Relaxed structures: Fm-3m Pt(111) on Fm-3m HfB12(110)

17 cells of Pt(111) on 3 of HfB12(110), with [2-31] along [001]; the film is strained by +2.2% and −1.3% in the plane and −0.4% along its normal. The learned potential PET-MAD placed the film on the substrate, for up to three pairs of terminations. DFT then relaxed up to 6 Å on each side of the interface, with the rest of the substrate held and the rest of the film rigid, and the same atoms of each slab alone.

The interface (B144Hf12Pt102), relaxed in r2SCAN+rVV10:
258
Lattice="0 7.3636 0 -15.6205 0 0 0 0 35.84" pbc="T T F"
B -11.033 2.184 6.844
B -5.826 2.184 6.844
B -0.619 2.184 6.844
B -14.663 2.848 6.801
B -9.456 2.848 6.801
B -4.249 2.848 6.801
B -14.655 4.519 6.797
B -9.448 4.519 6.797
B -4.241 4.519 6.797
B -11.014 5.2 6.835
B -5.807 5.2 6.835
B -0.6 5.2 6.835
B -13.451 7.362 6.801
B -8.244 7.362 6.801
B -3.037 7.362 6.801
B -12.064 0.953 7.205
B -6.857 0.953 7.205
B -1.65 0.953 7.205
B -12.062 6.418 7.194
B -6.855 6.418 7.194
B -1.648 6.418 7.194
B -13.835 1.474 7.467
B -8.628 1.474 7.467
B -3.421 1.474 7.467
B -10.793 3.688 7.538
B -5.586 3.688 7.538
B -0.379 3.688 7.538
B -13.825 5.884 7.476
B -8.618 5.884 7.476
B -3.411 5.884 7.476
B -14.652 7.361 8.161
B -9.445 7.361 8.161
B -4.239 7.361 8.161
B -11.142 7.361 8.338
B -5.936 7.361 8.338
B -0.729 7.361 8.338
Hf -12.999 3.681 8.602
Hf -7.792 3.681 8.602
Hf -2.585 3.681 8.602
B -12.117 1.242 9.165
B -6.91 1.242 9.165
B -1.703 1.242 9.165
B -13.875 1.273 9.23
B -8.668 1.273 9.23
B -3.461 1.273 9.23
B -10.512 3.683 9.235
B -5.306 3.683 9.235
B -0.099 3.683 9.235
B -13.873 6.088 9.232
B -12.12 6.12 9.162
B -8.666 6.088 9.232
B -6.913 6.12 9.162
B -3.459 6.088 9.232
B -1.706 6.12 9.162
B -13.017 -0.001 10.083
B -7.811 -0.001 10.083
B -2.604 -0.001 10.083
B -14.743 2.441 10.069
B -11.302 2.39 10.089
B -9.536 2.441 10.069
B -6.095 2.39 10.089
B -4.329 2.441 10.069
B -0.888 2.39 10.089
B -14.744 4.924 10.072
B -9.537 4.924 10.072
B -4.33 4.924 10.072
B -11.306 4.973 10.087
B -6.099 4.973 10.087
B -0.892 4.973 10.087
Hf -10.414 0 10.96
Hf -5.207 0 10.96
Hf 0 0 10.96
B -13.852 3.682 10.96
B -12.182 3.682 10.96
B -8.646 3.682 10.96
B -6.975 3.682 10.96
B -3.439 3.682 10.96
B -1.768 3.682 10.96
B -7.818 0.001 11.748
B -2.585 0.002 11.752
B -13.024 7.363 11.754
B -14.75 2.453 11.854
B -11.323 2.475 11.887
B -9.549 2.466 11.858
B -6.107 2.478 11.883
B -4.332 2.461 11.856
B -0.9 2.473 11.886
B -14.751 4.904 11.858
B -11.323 4.889 11.884
B -9.548 4.9 11.86
B -6.107 4.893 11.879
B -4.33 4.907 11.855
B -0.9 4.888 11.886
B -13.943 1.242 12.642
B -12.186 1.278 12.645
B -8.726 1.256 12.627
B -6.97 1.28 12.629
B -3.503 1.255 12.628
B -13.943 6.117 12.637
B -12.186 6.083 12.642
B -8.724 6.108 12.631
B -6.969 6.09 12.63
B -3.501 6.11 12.631
B -1.743 6.096 12.645
B -1.744 1.272 12.652
B -15.594 3.675 12.835
B -10.404 3.685 12.843
B -5.183 3.689 12.831
B -9.639 0.001 13.414
B -6.104 0.005 13.42
B -4.418 0.002 13.409
Hf -12.994 3.679 13.448
Hf -7.785 3.688 13.449
B -11.32 7.361 13.431
B -0.897 0.001 13.498
Hf -2.568 3.676 13.469
B -14.851 7.36 13.461
B -13.967 1.147 14.426
B -12.206 1.23 14.398
B -8.755 1.157 14.407
B -6.995 1.244 14.38
B -3.536 1.164 14.403
B -1.778 1.255 14.41
B -12.201 6.124 14.395
B -6.994 6.135 14.383
B -1.782 6.108 14.396
B -13.962 6.199 14.417
B -8.755 6.212 14.413
B -3.54 6.205 14.408
B -15.498 3.665 14.584
B -10.327 3.685 14.593
B -5.103 3.695 14.574
B -7.81 0.006 15.335
B -11.331 2.317 15.339
B -6.128 2.35 15.31
B -4.435 2.26 15.336
B -11.333 5.032 15.339
B -6.121 5.041 15.317
B -0.908 5.003 15.311
B -13.021 7.353 15.339
B -2.598 7.362 15.33
B -14.848 2.228 15.385
B -9.642 2.251 15.357
B -0.919 2.341 15.365
B -14.835 5.101 15.36
B -9.643 5.124 15.379
B -4.433 5.124 15.367
Hf -5.284 0.013 15.739
B -13.965 3.651 15.844
B -8.785 3.691 15.838
Hf -10.508 7.36 15.777
B -12.299 3.675 15.942
B -7.122 3.708 15.931
B -3.561 3.688 15.851
B -1.903 3.696 16.013
Hf -0.066 7.347 15.968
Pt -7.836 0.015 17.405
Pt -13.104 7.325 17.403
Pt -2.595 7.363 17.391
Pt -14.405 2.254 17.519
Pt -11.77 2.316 17.521
Pt -9.182 2.342 17.499
Pt -3.995 2.345 17.487
Pt -6.558 2.374 17.469
Pt -14.353 5.01 17.463
Pt -11.736 5.019 17.526
Pt -9.151 5.045 17.549
Pt -6.503 5.027 17.513
Pt -3.914 5.046 17.517
Pt -1.28 5.076 17.499
Pt -1.357 2.304 17.558
Pt -10.447 0.034 18.342
Pt -5.265 0.046 18.269
Pt -1.159 0.441 19.768
Pt -13.231 3.56 19.798
Pt -14.179 0.889 19.863
Pt -0.281 3.071 19.924
Pt -10.434 3.745 19.906
Pt -7.605 4.045 19.874
Pt -15.062 5.678 19.902
Pt -8.576 1.498 19.969
Pt -5.745 2.01 20.047
Pt -2.996 2.522 19.982
Pt -4.88 4.643 19.999
Pt -2.148 5.119 19.97
Pt -12.237 6.105 19.975
Pt -11.57 1.411 20.136
Pt -9.335 6.127 20.183
Pt -6.783 6.696 20.164
Pt -3.719 7.261 20.205
Pt -9.841 0.566 22.246
Pt -1.478 1.897 22.25
Pt -14.384 2.373 22.223
Pt -8.906 3.147 22.223
Pt -0.588 4.509 22.25
Pt -13.507 4.974 22.199
Pt -15.304 7.134 22.237
Pt -12.603 0.188 22.292
Pt -7.066 1.015 22.293
Pt -4.254 1.486 22.317
Pt -11.687 2.828 22.297
Pt -6.108 3.606 22.252
Pt -3.332 4.065 22.266
Pt -10.76 5.351 22.293
Pt -7.926 5.697 22.347
Pt -5.153 6.221 22.313
Pt -2.356 6.658 22.329
Pt -5.486 0.418 24.51
Pt -2.729 0.851 24.51
Pt -15.593 1.284 24.51
Pt -12.837 1.717 24.51
Pt -10.08 2.15 24.51
Pt -7.324 2.583 24.51
Pt -4.567 3.017 24.51
Pt -1.81 3.45 24.51
Pt -14.674 3.883 24.51
Pt -11.918 4.316 24.51
Pt -9.161 4.749 24.51
Pt -6.405 5.182 24.51
Pt -3.648 5.615 24.51
Pt -0.892 6.049 24.51
Pt -13.756 6.482 24.51
Pt -10.999 6.915 24.51
Pt -8.242 7.348 24.51
Pt -1.21 0.269 26.746
Pt -14.074 0.702 26.746
Pt -11.317 1.135 26.746
Pt -8.561 1.568 26.746
Pt -5.804 2.002 26.746
Pt -3.047 2.435 26.746
Pt -0.291 2.868 26.746
Pt -13.155 3.301 26.746
Pt -10.398 3.734 26.746
Pt -7.642 4.167 26.746
Pt -4.885 4.6 26.746
Pt -2.129 5.034 26.746
Pt -14.993 5.467 26.746
Pt -12.236 5.9 26.746
Pt -9.479 6.333 26.746
Pt -6.723 6.766 26.746
Pt -3.966 7.199 26.746
Pt -12.552 0.123 29.022
Pt -9.796 0.556 29.022
Pt -7.039 0.989 29.022
Pt -4.283 1.422 29.022
Pt -1.526 1.855 29.022
Pt -14.39 2.289 29.022
Pt -11.633 2.722 29.022
Pt -8.877 3.155 29.022
Pt -6.12 3.588 29.022
Pt -3.364 4.021 29.022
Pt -0.607 4.454 29.022
Pt -13.471 4.888 29.022
Pt -10.715 5.321 29.022
Pt -7.958 5.754 29.022
Pt -5.202 6.187 29.022
Pt -2.445 6.62 29.022
Pt -15.309 7.053 29.022

The strained slab of Fm-3m Pt(111) alone (Pt102), relaxed in r2SCAN+rVV10:
102
Lattice="0 7.3636 0 -15.6205 0 0 0 0 25.6" pbc="T T F"
Pt -11.687 0.082 7.225
Pt -8.93 0.515 7.225
Pt -6.174 0.949 7.225
Pt -3.417 1.381 7.225
Pt -0.661 1.815 7.225
Pt -13.524 2.248 7.225
Pt -10.768 2.681 7.225
Pt -8.011 3.115 7.225
Pt -5.255 3.547 7.225
Pt -2.498 3.981 7.225
Pt -15.362 4.414 7.225
Pt -12.606 4.847 7.225
Pt -9.849 5.28 7.225
Pt -7.093 5.713 7.225
Pt -4.336 6.146 7.225
Pt -1.579 6.58 7.225
Pt -14.443 7.012 7.225
Pt -4.669 0.356 9.488
Pt -1.913 0.789 9.487
Pt -14.777 1.223 9.487
Pt -12.02 1.656 9.488
Pt -9.264 2.089 9.487
Pt -6.507 2.522 9.488
Pt -3.75 2.955 9.488
Pt -0.994 3.388 9.487
Pt -13.858 3.821 9.487
Pt -11.101 4.255 9.487
Pt -8.345 4.688 9.488
Pt -5.588 5.121 9.488
Pt -2.831 5.554 9.488
Pt -0.075 5.987 9.488
Pt -12.939 6.421 9.488
Pt -10.182 6.854 9.487
Pt -7.426 7.287 9.488
Pt -0.394 0.201 11.704
Pt -13.258 0.634 11.704
Pt -10.502 1.067 11.704
Pt -7.745 1.501 11.704
Pt -4.989 1.934 11.704
Pt -2.232 2.366 11.704
Pt -15.096 2.8 11.704
Pt -12.339 3.233 11.704
Pt -9.583 3.666 11.704
Pt -6.826 4.099 11.704
Pt -4.07 4.532 11.704
Pt -1.313 4.965 11.704
Pt -14.177 5.399 11.704
Pt -11.421 5.832 11.704
Pt -8.664 6.265 11.704
Pt -5.907 6.698 11.704
Pt -3.151 7.131 11.704
Pt -11.733 0.041 13.918
Pt -8.976 0.474 13.918
Pt -6.22 0.907 13.918
Pt -3.463 1.34 13.918
Pt -0.706 1.773 13.918
Pt -13.57 2.206 13.918
Pt -10.814 2.639 13.918
Pt -8.057 3.072 13.918
Pt -5.301 3.506 13.918
Pt -2.544 3.939 13.918
Pt -15.408 4.372 13.918
Pt -12.651 4.805 13.918
Pt -9.895 5.238 13.918
Pt -7.138 5.671 13.918
Pt -4.382 6.105 13.918
Pt -1.625 6.538 13.918
Pt -14.489 6.971 13.918
Pt -4.7 0.325 16.154
Pt -1.943 0.758 16.154
Pt -14.807 1.191 16.154
Pt -12.051 1.624 16.154
Pt -9.294 2.057 16.154
Pt -6.538 2.49 16.154
Pt -3.781 2.924 16.154
Pt -1.024 3.357 16.154
Pt -13.888 3.79 16.154
Pt -11.132 4.223 16.154
Pt -8.375 4.656 16.154
Pt -5.619 5.089 16.154
Pt -2.862 5.523 16.154
Pt -0.106 5.956 16.154
Pt -12.969 6.389 16.154
Pt -10.213 6.822 16.154
Pt -7.456 7.255 16.154
Pt -0.422 0.179 18.43
Pt -13.286 0.612 18.43
Pt -10.529 1.045 18.43
Pt -7.773 1.478 18.43
Pt -5.016 1.911 18.43
Pt -2.26 2.345 18.43
Pt -15.124 2.778 18.43
Pt -12.367 3.211 18.43
Pt -9.611 3.644 18.43
Pt -6.854 4.077 18.43
Pt -4.097 4.51 18.43
Pt -1.341 4.944 18.43
Pt -14.205 5.377 18.43
Pt -11.448 5.81 18.43
Pt -8.692 6.243 18.43
Pt -5.935 6.676 18.43
Pt -3.179 7.109 18.43

The interface (B144Hf12Pt102), relaxed in r2SCAN+rVV10:
258
Lattice="0 7.3636 0 -15.6205 0 0 0 0 35.84" pbc="T T F"
B -11.571 2.258 6.511
B -6.364 2.258 6.511
B -1.158 2.258 6.511
B -11.573 5.118 6.517
B -6.366 5.118 6.517
B -1.159 5.118 6.517
B -10.921 3.687 6.767
B -5.714 3.687 6.767
B -0.507 3.687 6.767
B -12.326 0.945 7.077
B -7.119 0.945 7.077
B -1.912 0.945 7.077
B -12.336 6.425 7.08
B -7.129 6.425 7.08
B -1.922 6.425 7.08
B -11.036 0 7.878
B -5.829 0 7.878
B -0.623 0 7.878
B -14.529 0.001 8.001
B -9.322 0.001 8.001
B -4.115 0.001 8.001
Hf -12.837 3.685 8.212
Hf -7.63 3.685 8.212
Hf -2.424 3.685 8.212
B -13.651 1.356 8.444
B -8.444 1.356 8.444
B -3.237 1.356 8.444
B -13.65 6.011 8.447
B -8.443 6.011 8.447
B -3.236 6.011 8.447
B -10.451 3.684 8.483
B -5.244 3.684 8.483
B -0.037 3.684 8.483
B -11.996 1.178 8.799
B -6.789 1.178 8.799
B -1.582 1.178 8.799
B -11.997 6.188 8.799
B -6.79 6.188 8.799
B -1.583 6.188 8.799
B -14.597 2.576 9.361
B -9.39 2.576 9.361
B -4.183 2.576 9.361
B -14.596 4.787 9.361
B -9.389 4.787 9.361
B -4.182 4.787 9.361
B -13.197 0.002 9.526
B -7.99 0.002 9.526
B -2.783 0.002 9.526
B -11.164 2.408 9.574
B -5.957 2.408 9.574
B -0.75 2.408 9.574
B -11.165 4.958 9.571
B -5.958 4.958 9.571
B -0.751 4.958 9.571
B -13.77 3.682 10.47
B -12.088 3.684 10.468
B -8.563 3.682 10.47
B -6.881 3.684 10.468
B -3.356 3.682 10.47
B -1.674 3.684 10.468
Hf -10.521 0.002 10.598
Hf -5.314 0.002 10.598
Hf -0.107 0.002 10.598
B -13.08 0 11.219
B -7.873 0 11.219
B -2.666 0 11.219
B -14.724 2.409 11.218
B -9.518 2.409 11.218
B -4.311 2.409 11.218
B -14.723 4.954 11.217
B -9.516 4.954 11.217
B -4.309 4.954 11.217
B -11.257 2.417 11.318
B -6.05 2.417 11.318
B -0.844 2.417 11.318
B -11.257 4.946 11.317
B -6.05 4.946 11.317
B -0.843 4.946 11.317
B -12.141 1.215 12.073
B -8.713 1.25 12.11
B -6.945 1.231 12.075
B -1.743 1.228 12.074
B -13.912 1.271 12.145
B -3.507 1.264 12.146
B -13.933 6.126 12.117
B -8.718 6.123 12.082
B -6.952 6.118 12.084
B -3.511 6.106 12.127
B -1.739 6.132 12.096
B -15.539 3.697 12.194
B -10.392 3.675 12.21
B -5.109 3.678 12.197
B -12.162 6.096 12.155
Hf -12.958 3.646 12.721
Hf -2.435 3.716 12.829
Hf -7.787 3.663 12.859
B -14.836 0.024 12.959
B -0.892 0.008 12.994
B -11.255 7.344 12.958
B -9.584 7.354 12.992
B -6.092 7.354 12.982
B -4.424 7.356 12.957
B -12.183 1.179 13.827
B -6.98 1.283 13.842
B -8.719 1.243 13.893
B -1.836 1.267 13.856
B -15.432 3.739 13.9
B -10.553 3.657 13.918
B -5.018 3.666 13.9
B -8.677 6.103 13.856
B -6.94 6.07 13.858
B -1.79 6.12 13.896
B -3.558 6.191 13.942
B -13.922 6.267 13.916
B -13.98 1.153 13.974
B -3.605 1.151 13.953
B -12.111 6.206 13.997
B -0.948 2.456 14.627
B -11.308 2.249 14.731
B -6.188 2.517 14.661
B -9.468 4.903 14.689
B -6.13 4.864 14.726
B -9.575 2.37 14.805
B -4.414 5.016 14.849
B -0.881 5.001 14.765
B -14.792 5.168 14.812
B -7.784 7.345 14.782
B -2.623 0.012 14.863
B -12.997 0.051 14.889
B -14.884 2.339 14.867
B -4.485 2.282 14.906
B -11.171 5.043 14.912
B -12.191 3.664 15.067
B -13.868 3.769 15.062
B -3.46 3.652 15.242
Hf -5.317 7.33 15.317
Hf -10.387 0.066 15.354
Hf -0.162 7.336 15.384
B -1.792 3.661 15.545
B -8.696 3.683 15.732
B -6.996 3.655 15.768
B -0.483 2.429 16.248
B -5.823 2.28 16.297
B -9.975 4.994 16.253
B -11.915 2.558 16.358
B -14.41 2.927 16.423
B -5.939 5.028 16.43
B -9.46 2.278 16.541
B -11.559 4.328 16.507
B -14.175 4.83 16.476
B -1.006 4.925 16.517
B -7.666 7.339 16.487
B -13.012 0.248 16.562
B -4.024 2.625 16.563
B -4.057 4.601 16.577
B -2.78 7.319 16.564
Pt -2.431 3.783 17.747
Pt -9.03 0.718 17.846
Pt -4.324 6.238 17.792
Pt -14.467 6.763 17.805
Pt -6.295 1.01 17.851
Pt -13.345 1.95 17.856
Pt -8.099 3.332 17.853
Pt -5.374 3.587 17.933
Pt -7.122 5.891 17.902
Pt -1.56 6.308 17.907
Pt -3.379 1.318 18.003
Pt -0.659 1.423 17.983
Pt -15.359 4.008 17.992
Pt -11.588 7.319 18.031
Pt -10.791 2.854 18.087
Pt -12.679 4.868 18.105
Pt -9.762 5.447 18.19
Pt -3.736 2.98 20.246
Pt -7.401 0 20.267
Pt -4.663 0.374 20.268
Pt -1.897 0.733 20.312
Pt -14.748 1.162 20.263
Pt -12.014 1.676 20.344
Pt -9.233 2.174 20.297
Pt -6.482 2.574 20.251
Pt -1.013 3.33 20.291
Pt -8.263 4.753 20.335
Pt -5.545 5.155 20.254
Pt -2.824 5.544 20.273
Pt -0.066 5.916 20.262
Pt -13.874 3.779 20.351
Pt -11.094 4.33 20.398
Pt -12.954 6.432 20.361
Pt -10.143 6.957 20.387
Pt -7.705 1.53 22.549
Pt -4.968 1.946 22.544
Pt -5.876 6.711 22.541
Pt -0.38 0.178 22.55
Pt -13.249 0.656 22.581
Pt -10.458 1.119 22.59
Pt -2.234 2.359 22.554
Pt -15.101 2.774 22.561
Pt -12.319 3.26 22.584
Pt -9.533 3.705 22.577
Pt -6.776 4.113 22.56
Pt -4.043 4.542 22.551
Pt -1.301 4.95 22.56
Pt -14.175 5.395 22.583
Pt -11.393 5.88 22.602
Pt -8.605 6.295 22.583
Pt -3.14 7.13 22.566
Pt -11.69 0.044 24.797
Pt -8.934 0.477 24.797
Pt -6.177 0.911 24.797
Pt -3.421 1.344 24.797
Pt -0.664 1.777 24.797
Pt -13.528 2.21 24.797
Pt -10.771 2.643 24.797
Pt -8.015 3.076 24.797
Pt -5.258 3.509 24.797
Pt -2.502 3.942 24.797
Pt -15.366 4.376 24.797
Pt -12.609 4.809 24.797
Pt -9.853 5.242 24.797
Pt -7.096 5.675 24.797
Pt -4.34 6.108 24.797
Pt -1.583 6.541 24.797
Pt -14.447 6.975 24.797
Pt -4.658 0.329 27.034
Pt -1.901 0.762 27.034
Pt -14.765 1.195 27.034
Pt -12.008 1.628 27.034
Pt -9.252 2.061 27.034
Pt -6.495 2.494 27.034
Pt -3.739 2.927 27.034
Pt -0.982 3.361 27.034
Pt -13.846 3.794 27.034
Pt -11.09 4.227 27.034
Pt -8.333 4.66 27.034
Pt -5.576 5.093 27.034
Pt -2.82 5.526 27.034
Pt -0.063 5.959 27.034
Pt -12.927 6.393 27.034
Pt -10.171 6.826 27.034
Pt -7.414 7.259 27.034
Pt -0.38 0.183 29.309
Pt -13.244 0.616 29.309
Pt -10.487 1.049 29.309
Pt -7.731 1.482 29.309
Pt -4.974 1.915 29.309
Pt -2.217 2.348 29.309
Pt -15.081 2.781 29.309
Pt -12.325 3.215 29.309
Pt -9.568 3.648 29.309
Pt -6.812 4.081 29.309
Pt -4.055 4.514 29.309
Pt -1.299 4.947 29.309
Pt -14.162 5.38 29.309
Pt -11.406 5.814 29.309
Pt -8.649 6.247 29.309
Pt -5.893 6.68 29.309
Pt -3.136 7.113 29.309

The interface (B144Hf12Pt102), relaxed in r2SCAN+rVV10:
258
Lattice="0 7.3636 0 -15.6205 0 0 0 0 35.84" pbc="T T F"
B -13.879 3.676 6.819
B -12.137 3.676 6.819
B -8.672 3.676 6.819
B -6.93 3.676 6.819
B -3.465 3.676 6.819
B -1.723 3.676 6.819
Hf -15.611 7.362 6.851
Hf -10.405 7.362 6.851
Hf -5.198 7.362 6.851
B -14.785 2.297 7.094
B -11.239 2.289 7.091
B -9.578 2.297 7.094
B -6.032 2.289 7.091
B -4.372 2.297 7.094
B -0.825 2.289 7.091
B -14.783 5.055 7.113
B -11.24 5.064 7.106
B -9.576 5.055 7.113
B -6.033 5.064 7.106
B -4.369 5.055 7.113
B -0.826 5.064 7.106
B -13.024 0.001 7.199
B -7.818 0.001 7.199
B -2.611 0.001 7.199
B -10.421 3.675 7.967
B -5.214 3.675 7.967
B -0.007 3.675 7.967
B -13.902 1.183 8.061
B -12.122 1.168 8.055
B -8.696 1.183 8.061
B -6.915 1.168 8.055
B -3.489 1.183 8.061
B -1.708 1.168 8.055
B -13.902 6.181 8.065
B -12.12 6.196 8.058
B -8.696 6.181 8.065
B -6.914 6.196 8.058
B -3.489 6.181 8.065
B -1.707 6.196 8.058
B -14.776 0.002 9.091
B -11.251 0.002 9.092
B -9.569 0.002 9.091
B -6.044 0.002 9.092
B -4.362 0.002 9.091
B -0.837 0.002 9.092
Hf -13.015 3.687 9.213
Hf -7.808 3.687 9.213
Hf -2.601 3.687 9.213
B -10.414 3.682 9.716
B -5.207 3.682 9.716
B 0 3.682 9.716
B -12.145 1.29 9.847
B -6.938 1.29 9.847
B -1.732 1.29 9.847
B -12.145 6.078 9.849
B -6.938 6.078 9.849
B -1.732 6.078 9.849
B -13.886 1.29 9.851
B -8.68 1.29 9.851
B -3.473 1.29 9.851
B -13.885 6.077 9.852
B -8.678 6.077 9.852
B -3.471 6.077 9.852
B -13.015 0.002 10.725
B -7.808 0.002 10.725
B -2.601 0.002 10.725
B -14.738 2.461 10.671
B -11.294 2.459 10.672
B -9.531 2.461 10.671
B -6.087 2.459 10.672
B -4.325 2.461 10.671
B -0.88 2.459 10.672
B -14.738 4.905 10.671
B -11.295 4.905 10.671
B -9.532 4.905 10.671
B -6.088 4.905 10.671
B -4.325 4.905 10.671
B -0.881 4.905 10.671
Hf -0.045 -0.001 11.39
Hf -10.375 7.358 11.367
Hf -5.285 7.36 11.398
B -13.891 3.681 11.63
B -12.205 3.681 11.579
B -8.634 3.677 11.581
B -6.93 3.681 11.605
B -3.4 3.686 11.579
B -1.734 3.684 11.611
B -7.967 0.018 12.396
B -14.769 2.329 12.393
B -0.887 2.347 12.412
B -5.998 2.395 12.441
B -14.769 5.036 12.392
B -5.997 4.975 12.434
B -0.887 5.025 12.416
B -2.778 0.01 12.46
B -11.346 2.496 12.544
B -9.544 4.875 12.503
B -12.793 7.362 12.46
B -9.531 2.493 12.551
B -4.229 2.5 12.557
B -11.36 4.859 12.556
B -4.231 4.881 12.552
B -6.88 6.214 13.14
B -14.024 1.018 13.196
B -6.878 1.156 13.157
B -15.613 3.683 13.205
B -14.02 6.341 13.196
B -1.644 1.065 13.251
B -8.61 6.03 13.325
B -1.652 6.315 13.257
B -8.586 1.36 13.445
B -5.195 3.693 13.438
B -12.312 1.369 13.475
B -10.432 3.686 13.497
B -12.315 5.992 13.486
B -3.369 1.343 13.55
B -3.381 6.043 13.553
B -11.312 0.008 13.906
Hf -13.197 3.66 13.938
Hf -7.654 3.697 13.908
Hf -2.419 3.695 13.903
B -9.604 7.358 13.91
B -4.446 0.024 14.23
B -6.142 0.002 14.284
B -14.766 7.356 14.517
B -0.887 0.018 14.56
B -7.15 1.368 14.826
B -7.141 5.956 14.812
B -13.749 1.399 14.881
B -1.914 1.451 14.94
B -15.605 3.679 14.856
B -13.708 5.942 14.878
B -1.928 5.95 14.938
B -8.837 6.352 15.075
B -12.032 0.949 15.242
B -8.856 0.883 15.237
B -10.585 3.708 15.193
B -5.208 3.687 15.172
B -12.01 6.437 15.231
B -3.608 1.013 15.368
B -3.626 6.424 15.387
B -14.653 4.734 15.73
B -14.617 2.638 15.832
B -6.447 2.606 15.838
B -1.026 2.714 15.832
B -6.506 4.675 15.822
B -0.97 4.733 15.79
B -7.46 7.312 15.807
B -13.441 7.357 15.831
B -2.173 0.004 15.934
B -9.447 4.98 15.89
B -9.534 2.237 16.145
B -11.386 2.366 16.054
B -11.162 5.239 16.132
B -4.666 2.197 16.16
B -4.809 5.233 16.19
Pt -8.069 3.627 16.915
Pt -13.118 2.626 17.526
Pt -6.502 6.096 17.464
Pt -8.601 0.75 17.642
Pt -0.13 1.985 17.627
Pt -1.875 4.04 17.555
Pt -6 1.486 17.661
Pt -3.002 1.47 17.702
Pt -4.553 3.722 17.705
Pt -3.766 6.258 17.739
Pt -1.112 6.808 17.69
Pt -14.88 4.761 17.775
Pt -14.006 7.315 17.82
Pt -11.375 0.408 17.918
Pt -12.253 5.141 17.906
Pt -9.658 5.622 17.87
Pt -10.455 2.898 17.985
Pt -7.024 0.187 19.873
Pt -7.912 4.947 19.865
Pt -4.312 0.646 19.986
Pt -1.535 1.073 19.988
Pt -14.426 1.551 20.047
Pt -8.796 2.358 20.026
Pt -6.121 2.847 19.976
Pt -3.331 3.229 20.024
Pt -0.62 3.681 20.034
Pt -5.214 5.417 19.96
Pt -2.447 5.823 20.032
Pt -13.518 4.122 20.104
Pt -15.337 6.297 20.073
Pt -9.762 7.154 20.105
Pt -11.704 1.966 20.164
Pt -10.692 4.528 20.156
Pt -12.566 6.73 20.163
Pt -6.431 4.387 22.238
Pt -5.533 6.996 22.24
Pt -2.791 0.059 22.278
Pt -0.045 0.494 22.29
Pt -12.901 0.935 22.339
Pt -10.093 1.364 22.326
Pt -7.334 1.768 22.259
Pt -4.608 2.219 22.284
Pt -1.87 2.645 22.283
Pt -14.741 3.093 22.313
Pt -11.952 3.535 22.332
Pt -9.137 3.944 22.282
Pt -3.709 4.825 22.277
Pt -0.967 5.252 22.295
Pt -13.805 5.692 22.325
Pt -11.004 6.131 22.337
Pt -8.236 6.539 22.254
Pt -11.333 0.323 24.52
Pt -8.577 0.756 24.52
Pt -5.82 1.189 24.52
Pt -3.064 1.622 24.52
Pt -0.307 2.055 24.52
Pt -13.171 2.489 24.52
Pt -10.415 2.922 24.52
Pt -7.658 3.355 24.52
Pt -4.901 3.788 24.52
Pt -2.145 4.221 24.52
Pt -15.009 4.654 24.52
Pt -12.252 5.087 24.52
Pt -9.496 5.521 24.52
Pt -6.739 5.954 24.52
Pt -3.983 6.387 24.52
Pt -1.226 6.82 24.52
Pt -14.09 7.253 24.52
Pt -7.057 0.174 26.756
Pt -4.301 0.607 26.756
Pt -1.544 1.04 26.756
Pt -14.408 1.473 26.756
Pt -11.651 1.907 26.756
Pt -8.895 2.34 26.756
Pt -6.138 2.773 26.756
Pt -3.382 3.206 26.756
Pt -0.625 3.639 26.756
Pt -13.489 4.072 26.756
Pt -10.733 4.505 26.756
Pt -7.976 4.939 26.756
Pt -5.22 5.372 26.756
Pt -2.463 5.805 26.756
Pt -15.327 6.238 26.756
Pt -12.57 6.671 26.756
Pt -9.814 7.104 26.756
Pt -2.779 0.028 29.032
Pt -0.023 0.461 29.032
Pt -12.887 0.894 29.032
Pt -10.13 1.327 29.032
Pt -7.374 1.761 29.032
Pt -4.617 2.194 29.032
Pt -1.86 2.627 29.032
Pt -14.724 3.06 29.032
Pt -11.968 3.493 29.032
Pt -9.211 3.926 29.032
Pt -6.455 4.359 29.032
Pt -3.698 4.793 29.032
Pt -0.942 5.226 29.032
Pt -13.806 5.659 29.032
Pt -11.049 6.092 29.032
Pt -8.293 6.525 29.032
Pt -5.536 6.958 29.032
